Relaxed structures: amorphous Ti50Hf30La20 oxide

A learned potential made each cell by melting and quenching, and DFT then relaxed it at 0 K.

A cell of the glass, with its volume free (Hf10La6O63Ti17), relaxed in r2SCAN+rVV10:
96
Lattice="10.5786 0 0 0 10.5786 0 0 0 10.5786" pbc="T T T"
O 3.206 8.498 0.009
Hf 1.333 1.791 0.202
O 5.274 10.314 0.326
O 9.845 1.91 0.521
O 8.796 7.158 0.5
Ti 3.335 10.09 0.72
O 7.105 2.415 0.811
O 10.574 5.112 0.752
O 7.735 10.108 0.981
La 4.183 6.418 1.095
O 1.474 10.509 1.199
O 3.473 1.575 1.275
O 7.8 4.909 1.342
O 4.926 3.928 1.41
O 0.894 7.72 1.705
O 6.312 7.948 1.661
Hf 8.434 1.189 1.792
Ti 5.991 9.734 1.939
O 1.334 2.826 1.976
Ti 6.648 3.812 2.193
Hf 7.959 6.722 2.33
Ti 0.489 9.366 2.414
Hf 0.694 4.761 2.49
O 2.714 4.988 2.504
O 4.126 9.813 2.5
Hf 3.458 3.035 2.567
O 10.127 0.628 2.853
O 6.228 5.599 3.054
O 3.296 7.433 3.099
O 6.826 0.274 3.175
O 7.735 2.648 3.188
O 9.553 5.802 3.206
O 9.44 8.651 3.217
Ti 0.621 1.901 3.728
O 5.152 2.752 3.83
O 10.275 3.439 3.809
O 1.545 9.678 3.867
O 2.42 2.378 4.223
Ti 3.566 9.001 4.197
Ti 6.503 1.603 4.395
Ti 2.745 6.286 4.413
O 7.588 7.348 4.403
O 1.098 5.465 4.52
O 5.263 8.599 4.633
Ti 9.765 5.026 4.903
O 4.187 5.326 4.962
Ti 9.042 8.423 4.975
O 7.9 4.812 5.085
Hf 6.177 5.971 5.073
O 0.256 1.314 5.423
O 2.792 7.658 5.59
O 3.252 10.289 5.56
O 5.744 0.629 5.713
O 7.846 2.075 5.698
O 7.968 9.702 5.785
Ti 1.401 10.354 5.792
O 9.706 6.661 5.868
O 10.543 9.145 5.945
La 3.774 3.177 6.139
Hf 6.008 9.278 6.387
O 9.777 3.874 6.515
O 5.997 4.311 6.531
Ti 7.816 3.695 6.705
O 5.939 7.149 6.795
O 2.071 1.435 6.938
O 1.706 3.967 7.124
Ti 8.07 0.831 7.191
Ti 0.556 2.54 7.181
O 1.774 9.686 7.635
O 9.78 0.61 7.723
Ti 9.606 6.326 7.686
O 4.522 9.467 7.804
Ti 3.368 0.356 7.891
O 4.492 1.783 7.873
O 7.979 5.305 7.948
O 7.851 2.455 8.136
O 3.728 5.124 8.128
O 8.778 7.919 8.094
O 7.06 10.226 8.098
O 0.665 7.382 8.247
La 3.096 7.592 8.156
Hf 10.409 9.256 8.174
Hf 5.752 5.515 8.311
O 10.49 5.237 8.919
O 0.533 2.653 8.983
Ti 1.922 4.559 9.01
O 2.823 0.594 9.645
O 6.221 4.172 9.577
O 5.397 6.999 9.6
La 7.238 8.578 9.87
La 8.753 3.845 10.026
O 2.184 6.127 10.02
La 5.077 2.251 10.116
O 10.387 9.074 10.103
O 2.624 3.391 10.159
Hf 0.232 7.043 10.493

A cell of the glass, with its volume free (Hf10La8O66Ti17), relaxed in r2SCAN+rVV10:
101
Lattice="10.9122 0 0 0 10.9122 0 0 0 10.9122" pbc="T T T"
O 2.732 3.048 0.013
O 2.81 5.532 0.32
O 5.215 4.431 0.374
Ti 10.051 4.174 0.537
O 7.7 8.034 0.699
Ti 4.428 6.062 0.936
O 5.351 9.461 0.861
La 9.618 9.567 0.974
Hf 5.485 2.515 1.078
O 0.541 2.799 1.243
O 0.556 0.175 1.332
O 8.51 0.887 1.309
O 3.059 10.226 1.559
Hf 2.232 4.065 1.808
O 8.93 3.886 1.94
O 4.055 7.685 1.96
O 0.39 5.192 2.055
O 6.511 5.967 2.087
O 5.769 0.643 2.314
O 3.817 2.748 2.313
Ti 7.34 7.563 2.483
O 6.607 3.109 2.675
O 3.715 5.351 2.681
O 0.235 8.554 2.682
Ti 7.548 0.445 2.765
Hf 4.65 9.812 2.792
O 8.051 9.604 2.857
Hf 1.508 10.156 2.887
Ti 7.516 4.577 2.975
O 8.767 6.671 3.174
Hf 10.881 6.663 3.315
La 10.43 2.473 3.442
O 5.965 8.215 3.536
Ti 3.575 6.999 3.61
O 1.784 3.29 3.725
O 3.083 0.534 3.779
O 2.998 8.958 3.921
O 0.345 0.238 4.132
Ti 3.378 2.289 4.072
O 1.839 6.596 4.064
O 8.387 1.175 4.228
O 8.905 4.12 4.376
O 5.363 10.267 4.712
O 6.733 5.024 4.842
O 4.988 2.333 5.068
O 4.55 6.943 5.228
O 10.408 6.296 5.263
Ti 6.128 8.789 5.428
Ti 8.646 5.633 5.524
O 7.651 7.341 5.83
La 9.777 10.701 5.829
O 2.638 2.026 6.045
La 7.606 2.69 5.955
O 10.177 2.128 6.122
O 3.783 4.518 6.056
Ti 5.343 5.444 6.102
La 3.218 10.425 6.074
La 1.741 6.156 6.449
O 7.42 9.846 6.387
Ti 4.39 2.756 6.807
O 8.491 4.638 6.936
O 5.072 9.009 6.918
O 0.98 0.106 7.118
Hf 0.95 2.2 7.141
O 5.907 3.737 7.268
O 2.598 8.406 7.307
O 9.793 8.997 7.402
O 4.807 0.923 7.502
O 1.209 4.184 7.541
Ti 8.267 8.063 7.465
O 5.597 6.362 7.662
O 7.756 1.18 8.021
Hf 6.329 10.555 8.06
O 0.399 6.843 8.242
O 3.541 3.103 8.518
O 3.109 6.009 8.523
O 8.606 6.628 8.484
Hf 4.184 7.732 8.47
O 6.99 8.597 8.651
La 0.861 9.187 8.793
O 1.19 2.161 9.183
O 4.868 9.623 9.297
Hf 2.167 4.512 9.359
La 6.778 5.004 9.388
Ti 10.17 6.421 9.548
Ti 3.223 1.754 9.754
O 2.266 0.114 9.981
O 10.132 0.154 9.995
Hf 8.255 1.316 10.018
O 2.856 8.42 10.094
O 7.205 10.515 10.089
O 0.405 4.994 10.224
O 5.355 7.05 10.323
O 9.796 2.622 10.362
O 6.912 2.681 10.491
O 10.426 7.951 10.451
Ti 6.413 8.746 10.507
O 8.851 5.264 10.591
O 4.59 1.104 10.707
Ti 0.392 1.399 10.748
Ti 3.625 9.901 10.737

A cell of the glass, with its volume free (Hf11La6O65Ti17), relaxed in r2SCAN+rVV10:
99
Lattice="10.7102 0 0 0 10.7102 0 0 0 10.7102" pbc="T T T"
O 0.261 4.914 0.117
O 5.778 0.861 0.328
O 5.914 9.043 0.321
Hf 1.232 8.872 0.353
O 10.344 10.268 0.404
Ti 3.45 6.561 0.465
O 7.497 6.05 0.635
O 6.773 3.541 1.021
Ti 7.268 10.097 1.027
O 3.395 8.217 1.107
O 4.965 5.47 1.303
Hf 4.268 10.085 1.288
O 2.172 10.557 1.347
O 0.733 2.622 1.421
O 7.93 1.146 1.588
Hf 9.934 1.227 1.602
Ti 2.342 1.65 1.81
O 8.266 8.787 1.758
O 2.549 5.689 1.878
O 4.133 1.379 2.102
Hf 6.085 1.967 2.211
Ti 7.051 5.138 2.182
La 0.133 5.916 2.225
O 1.004 8.196 2.291
O 5.985 10.355 2.489
Ti 3.991 4.864 2.869
O 10.054 10.327 2.933
O 8.706 4.634 2.997
O 2.947 3.37 3.146
O 5.794 3.865 3.327
O 6.628 6.499 3.297
O 3.634 9.493 3.333
O 1.412 1.296 3.482
O 9.58 1.967 3.502
Ti 8.77 8.996 3.56
Ti 2.002 8.647 3.736
O 0.531 4.179 3.931
O 9.606 7.529 3.954
O 6.186 1.539 4.183
Ti 9.534 3.645 4.32
O 4.118 5.798 4.386
Hf 5.303 9.923 4.378
Ti 10.622 0.484 4.503
O 7.047 8.921 4.489
Ti 1.887 2.815 4.638
O 1.768 7.067 4.629
O 1.125 9.699 4.913
Ti 6.413 3.182 5.171
Hf 6.226 6.917 5.171
O 9.313 10.047 5.249
O 3.154 1.659 5.332
O 8.139 2.756 5.545
O 0.228 2.13 5.622
O 4.747 8.256 5.553
O 6.76 5.046 5.84
Ti 2.736 5.898 5.834
O 9.576 4.737 6.02
O 5.451 0.098 6.094
O 2.401 4.16 6.068
La 10.399 7.823 6.239
O 7.852 7.286 6.392
O 5.183 3.018 6.525
Ti 4.222 1.3 6.71
La 7.601 10.236 6.883
O 4.157 5.934 7.043
Hf 9.843 2.96 7.215
Ti 8.14 5.499 7.18
O 1.651 6.757 7.258
O 3.208 10.536 7.453
O 8.93 1.252 7.855
La 3.763 8.178 8.007
O 3.348 2.214 8.146
O 8.237 3.867 8.102
Hf 3.924 4.134 8.069
O 9.665 6.459 8.148
O 9.527 9.259 8.053
O 6.007 1.007 8.325
O 6.035 8.961 8.308
O 0.258 4.09 8.379
O 0.808 1.547 8.537
O 7.064 6.073 8.753
Ti 2.497 0.658 8.956
Hf 0.692 6.009 9.149
Hf 10.109 0.142 9.165
O 1.305 9.877 9.234
O 5.458 3.96 9.315
O 2.507 4.633 9.408
Ti 5.715 10.348 9.447
La 7.383 2.361 9.704
O 4.708 6.633 9.749
La 8.348 7.799 9.744
O 2.188 7.293 9.913
O 3.861 10.167 9.883
O 7.873 10.366 9.907
Hf 0.933 3.12 10.098
Ti 6.057 5.477 10.164
O 9.753 2.013 10.351
O 2.528 1.893 10.557
O 10.516 7.473 10.571

A cell of the glass, with its volume free (Hf10La8O66Ti17), relaxed in r2SCAN+rVV10:
101
Lattice="10.8557 0 0 0 10.8557 0 0 0 10.8557" pbc="T T T"
O 1.632 10.185 0.01
O 0.69 1.559 0.199
O 0.186 7.561 0.199
O 7.832 8.01 0.244
O 9.206 2.458 0.339
O 3.184 7.867 0.742
Hf 7.138 2.506 0.789
O 2.272 5.282 0.816
Ti 10.845 9.235 1.015
O 5.837 0.806 1.061
O 9.868 0.069 1.279
O 2.926 2.121 1.252
La 9.036 6.311 1.287
O 7.651 4.432 1.367
Ti 1.859 0.536 1.462
O 0.487 3.742 1.713
La 5.46 5.265 1.905
O 3.515 10.544 1.94
La 7.697 9.975 2.008
Hf 10.145 2.06 2.115
O 5.307 8.59 2.054
O 9.705 8.456 2.187
Hf 4.5 1.517 2.446
O 8.1 1.565 2.401
Ti 3.152 8.667 2.443
O 1.343 9.389 2.38
O 5.837 3.003 2.566
Hf 1.655 5.178 2.779
O 0.896 1.106 2.922
O 7.335 7.037 2.885
O 3.533 4.594 3.217
O 10.555 5.902 3.322
O 2.322 7.123 3.382
Ti 5.988 7.902 3.648
O 5.465 0.524 4.015
O 9.797 2.834 3.995
O 4.951 6.545 4.084
O 8.988 10.078 4.106
O 3.451 2.223 4.164
O 3.985 8.977 4.154
La 10.805 8.278 4.301
La 7.367 2.591 4.377
O 1.345 4.198 4.608
Hf 10.163 4.628 4.886
Ti 3.756 3.848 4.961
O 6.575 9.192 4.976
La 1.156 1.763 5.203
Ti 3.428 7.262 5.188
O 8.21 4.97 5.325
Ti 4.899 10.267 5.289
O 5.569 3.976 5.495
O 0.426 10.273 5.557
Ti 8.191 9.887 5.657
O 7.703 0.849 5.783
O 3.271 5.621 5.907
O 1.9 8.101 5.901
O 3.173 10.832 5.877
O 9.093 8.266 6.041
O 10.577 6.121 6.249
O 4.592 8.131 6.437
O 2.943 3.025 6.557
O 10.554 3.398 6.676
Ti 6.864 4.737 6.734
Ti 1.716 9.815 6.655
O 7.034 6.71 6.813
O 5.343 0.29 6.949
O 7.644 3.03 6.99
Ti 8.936 6.657 6.984
O 1.567 0.825 7.412
La 1.582 4.877 7.428
Hf 3.63 1.332 7.625
Hf 7.004 1.204 7.666
O 8.068 10.3 7.766
Ti 5.362 7.318 7.871
O 8.57 5.071 8.082
O 5.542 5.276 8.064
O 5.205 2.481 8.358
Hf 9.487 3.27 8.397
O 1.124 9.411 8.375
O 9.48 7.55 8.58
O 10.362 1.284 8.814
O 6.222 8.584 8.841
O 1.511 6.676 9.027
O 3.908 7.551 8.983
O 3.418 10.707 8.977
Ti 1.356 0.552 9.312
O 7.934 2.048 9.317
O 2.411 2.088 9.325
Ti 0.323 8 9.252
O 0.202 4.01 9.438
Ti 4.832 4.086 9.351
O 3.028 4.501 9.394
Hf 8.149 8.979 9.406
O 10.073 9.675 10.026
Ti 9.368 0.786 10.284
Ti 3.125 6.437 10.323
La 4.599 9.555 10.476
O 7.745 10.672 10.484
O 4.815 5.822 10.592
Hf 1.644 3.435 10.774
O 5.505 3.421 10.851

A cell of the glass, with its volume free (Hf10La6O63Ti17), relaxed in r2SCAN+rVV10:
96
Lattice="10.7113 0 0 0 10.7113 0 0 0 10.7113" pbc="T T T"
O 1.203 3.186 0.082
O 0.482 5.54 0.085
O 5.519 9.983 0.056
O 3.618 7.916 0.239
O 8.713 5.116 0.29
O 3.365 5.238 0.423
O 5.679 6.043 0.416
O 2.373 10.5 0.469
O 10.581 0.494 0.746
Ti 2.786 1.693 0.843
Ti 9.829 6.877 0.892
Hf 6.991 8.776 0.894
O 4.51 1.501 1.052
O 7.35 1.482 1.429
La 5.234 3.769 1.37
Hf 1.767 4.75 1.484
O 0.254 8.277 1.513
Ti 4.302 6.69 1.6
O 8.324 7.45 1.627
Ti 9.235 1.53 1.858
O 10.102 3.166 1.944
Ti 0.957 10.292 2.02
O 2.894 3.21 2.111
O 5.434 8.11 2.17
O 10.577 5.769 2.446
O 2.5 6.463 2.415
O 1.861 1.006 2.572
O 7.281 9.813 2.737
O 4.826 5.514 2.961
O 9.998 10.639 2.964
Hf 6.488 1.13 3.197
Hf 0.909 7.346 3.235
O 4.758 0.047 3.486
O 5.526 2.783 3.508
O 1.873 9.166 3.483
O 8.448 1.941 3.593
La 9.225 4.183 3.914
Hf 5.552 9.019 4.022
La 3.384 2.117 4.326
Hf 8.713 9.757 4.279
O 10.021 8.219 4.372
O 3.985 7.692 4.523
O 2.508 4.362 4.655
Hf 4.224 5.594 4.922
O 7.237 8.19 4.886
O 6.946 0.154 5.011
O 0.899 6.314 4.983
Ti 2.719 9.19 5.17
O 2.462 0.235 5.442
O 8.907 5.909 5.514
O 6.197 5.575 5.585
O 9.39 0.192 5.787
O 10.55 3.824 5.809
O 4.635 3.68 5.88
O 4.61 9.6 5.885
Ti 10.546 7.441 6.017
Ti 7.418 6.827 6.172
O 1.276 8.725 6.231
O 7.973 3.31 6.271
Ti 1.673 4.677 6.295
Hf 7.749 1.213 6.623
O 3.076 5.944 6.574
La 0.663 0.475 6.851
Ti 6.045 3.875 6.921
O 8.942 8.047 6.926
O 1.97 2.878 6.966
Ti 9.33 4.522 7.099
O 0.053 5.955 7.247
O 5.948 7.568 7.356
Ti 5.425 9.255 7.442
O 6.12 2.085 7.533
O 7.923 5.596 7.837
O 7.025 10.131 7.819
O 8.783 1.276 8.3
O 5.508 4.888 8.347
O 1.942 4.847 8.627
O 3.989 9.285 8.592
O 10.288 9.833 8.649
O 9.987 4.002 8.76
Hf 8.546 8.752 8.788
O 0.731 1.448 8.941
Ti 1.896 2.971 8.911
La 3.802 6.438 8.877
Ti 0.58 6.264 9.046
O 1.717 7.507 8.953
Ti 9.971 0.591 9.687
O 3.305 2.226 9.677
O 9.749 7.315 9.718
La 6.68 1.321 9.843
Hf 7.072 5.477 9.757
O 7.138 7.691 9.826
O 6.657 3.591 10.258
Ti 3.792 9.571 10.412
O 8.269 10.05 10.418
O 9.075 2.174 10.594
Ti 9.956 3.765 10.64

A cell of the glass, with its volume free (Hf10La6O63Ti17), relaxed in r2SCAN+rVV10:
96
Lattice="10.5923 0 0 0 10.5923 0 0 0 10.5923" pbc="T T T"
O 1.54 0.047 0.002
O 3.311 8.69 0.12
Ti 9.473 2.162 0.394
Ti 8.709 5.024 0.369
O 9.565 0.332 0.593
O 10.316 5.688 0.782
O 3.679 0.992 1.004
La 5.054 4.819 1.101
O 8.012 8.798 1.425
O 2.927 5.785 1.63
O 5.657 2.468 1.679
O 9.214 3.339 1.675
O 7.442 5.229 1.66
Hf 2.485 9.787 1.69
La 1.024 4.291 2.217
Ti 9.174 10.055 2.187
O 1.758 7.923 2.389
O 5.264 6.511 2.646
O 0.798 2.124 2.741
O 0.464 10.013 2.679
Ti 4.187 1.93 2.758
O 4.063 8.907 2.843
Ti 3.56 6.986 2.901
O 8.234 0.602 3.141
La 7.498 7.07 3.124
O 3.48 3.529 3.239
O 2.933 0.589 3.256
La 7.492 2.895 3.386
O 10.199 6.389 3.625
O 9.164 8.904 3.922
Hf 0.566 8.218 4.014
O 5.209 1.322 4.132
Hf 1.017 0.92 4.225
O 8.04 5.046 4.288
O 3.202 6.18 4.519
Hf 4.127 9.948 4.611
O 1.09 4.521 4.668
O 9.507 3.176 4.765
O 1.974 9.602 4.757
Ti 9.884 5.119 4.938
O 6.324 9.604 4.909
O 5.905 3.728 5.103
Ti 8.178 10.201 5.103
Hf 2.929 4.17 5.206
O 6.369 6.926 5.197
O 2.082 2.125 5.432
O 9.926 0.586 5.464
O 7.524 1.351 5.655
O 1.069 7.425 5.844
O 4.228 8.303 5.796
Hf 6.987 5.237 6.094
Hf 5.659 2.033 6.215
O 4.255 0.511 6.346
Ti 9.317 2.239 6.338
O 9.112 5.954 6.357
Ti 2.759 7.235 6.4
Ti 6.282 8.346 6.412
O 8.189 9.008 6.472
O 3.936 3.064 6.723
O 2.794 5.406 6.935
O 7.853 3.542 7.036
Ti 2.669 1.305 7.082
O 0.033 3.2 7.176
O 1.413 0.158 7.304
O 5.517 4.958 7.545
O 7.1 6.855 7.571
O 5.551 8.896 8.026
O 8.849 1.452 8.124
Hf 9.217 7.091 8.106
O 2.973 8.039 8.135
O 5.996 1.945 8.32
O 2.165 2.535 8.459
Hf 3.713 4.223 8.461
O 10.571 5.585 8.518
Ti 7.666 2.758 8.724
Ti 0.484 3.898 8.833
O 0.191 8.126 8.8
La 10.307 10.284 8.839
O 3.64 0.487 8.978
Ti 6.266 5.935 9.042
O 8.332 8.875 9.118
Ti 4.081 9.239 9.099
O 9.26 3.598 9.649
O 2.045 4.683 9.598
O 4.414 5.752 9.609
O 8.273 6.238 9.647
O 6.734 4.283 9.788
O 4.069 2.964 10.103
La 1.733 6.878 10.066
Ti 2.439 1.569 10.151
Hf 5.503 1.483 10.356
O 6.12 7.317 10.409
Ti 7.071 8.809 10.368
O 5.723 10.096 10.366
O 7.547 1.847 10.471
O 0.713 2.54 10.486
